Relaxed crystal structures

LiHoSe2 (R-3m), relaxed in r2SCAN:
{"group": "R-3m", "cell": {"a": 4.037, "c": 19.454}, "sites": [["Li", "3a", 0, 0, 0], ["Ho", "3b", 0, 0, 0.5], ["Se", "6c", 0, 0, 0.2501]]}

Li2Mo3Se4 (P1), relaxed in r2SCAN:
{"group": "P1", "cell": {"a": 6.993, "b": 6.98, "c": 7.008, "alpha": 96.11, "beta": 94.93, "gamma": 94.27}, "sites": [["Mo", "1a", 0.4165, 0.5435, 0.243], ["Mo", "1a", 0.2491, 0.4191, 0.5374], ["Mo", "1a", 0.5456, 0.2482, 0.4083], ["Mo", "1a", 0.5857, 0.4589, 0.7481], ["Mo", "1a", 0.7541, 0.5857, 0.4547], ["Mo", "1a", 0.457, 0.7551, 0.5826], ["Se", "1a", 0.7114, 0.371, 0.1174], ["Se", "1a", 0.1244, 0.7134, 0.3765], ["Se", "1a", 0.3768, 0.128, 0.6991], ["Se", "1a", 0.2938, 0.6314, 0.8717], ["Se", "1a", 0.8794, 0.2923, 0.6201], ["Se", "1a", 0.6228, 0.8735, 0.2912], ["Se", "1a", 0.2182, 0.2108, 0.1991], ["Se", "1a", 0.7898, 0.7941, 0.79], ["Li", "1a", 0.0561, 0.0839, 0.8546], ["Li", "1a", 0.9674, 0.0304, 0.3713], ["Li", "1a", -0.0171, 0.5904, 0.0236], ["Li", "1a", 0.5501, 0.0096, -0.0168]]}

LiMo3Se3 (P-3), relaxed in r2SCAN:
{"group": "P-3", "cell": {"a": 8.739, "c": 4.489}, "sites": [["Mo", "6g", 0.1925, 0.1472, 0.2527], ["Se", "6g", 0.3827, 0.2937, 0.7543], ["Li", "2d", "1/3", "2/3", 0.5132]]}

LiMo3Se3 (P-3), relaxed in r2SCANh:
{"group": "P-3", "cell": {"a": 8.739, "c": 4.48}, "sites": [["Mo", "6g", 0.1916, 0.146, 0.2556], ["Se", "6g", 0.3819, 0.292, 0.755], ["Li", "2d", "1/3", "2/3", 0.5091]]}

LiMo3Se3 (Pmna), relaxed in r2SCAN:
{"group": "Pmna", "cell": {"a": 9.146, "b": 4.487, "c": 15.039}, "sites": [["Mo", "4h", 0, 0.7528, 0.1007], ["Mo", "8i", 0.1442, 0.245, 0.0505], ["Se", "4h", 0, 0.2563, 0.2042], ["Se", "8i", 0.2889, 0.744, 0.0995], ["Li", "4g", 0.25, 0.0059, 0.25]]}

LiW3Se3 (Pmna), relaxed in r2SCAN:
{"group": "Pmna", "cell": {"a": 9.234, "b": 4.47, "c": 15.086}, "sites": [["W", "4h", 0, 0.7498, 0.1009], ["W", "8i", 0.1431, 0.2484, 0.0505], ["Se", "4h", 0, 0.2564, 0.2066], ["Se", "8i", 0.2905, 0.745, 0.1006], ["Li", "4g", 0.25, 0.0118, 0.25]]}

Li2TiSe2 (P-3m1), relaxed in r2SCAN:
{"group": "P-3m1", "cell": {"a": 4.047, "c": 6.474}, "sites": [["Li", "2d", "1/3", "2/3", 0.3622], ["Ti", "1a", 0, 0, 0], ["Se", "2d", "1/3", "2/3", 0.7685]]}

LiMo3Se3 (P63/m), relaxed in r2SCAN:
{"group": "P6_3/m", "cell": {"a": 8.578, "c": 4.467}, "sites": [["Mo", "6h", 0.1984, 0.1442, 0.25], ["Se", "6h", 0.395, 0.2885, 0.75], ["Li", "2d", "2/3", "1/3", 0.25]]}

LiMo3Se3 (Pcca), relaxed in r2SCAN:
{"group": "Pcca", "cell": {"a": 15.605, "b": 4.488, "c": 17.607}, "sites": [["Mo", "8f", 0.2987, 0.2451, 0.9413], ["Mo", "8f", 0.3474, 0.7559, 0.8666], ["Mo", "8f", 0.2987, 0.2455, 0.7919], ["Se", "8f", 0.3483, 0.7448, 0.0151], ["Se", "8f", 0.4445, 0.2563, 0.8672], ["Se", "8f", 0.3488, 0.7425, 0.7154], ["Li", "4c", 0, 0.972, 0.25], ["Li", "4d", 0.25, 0, 0.1139]]}
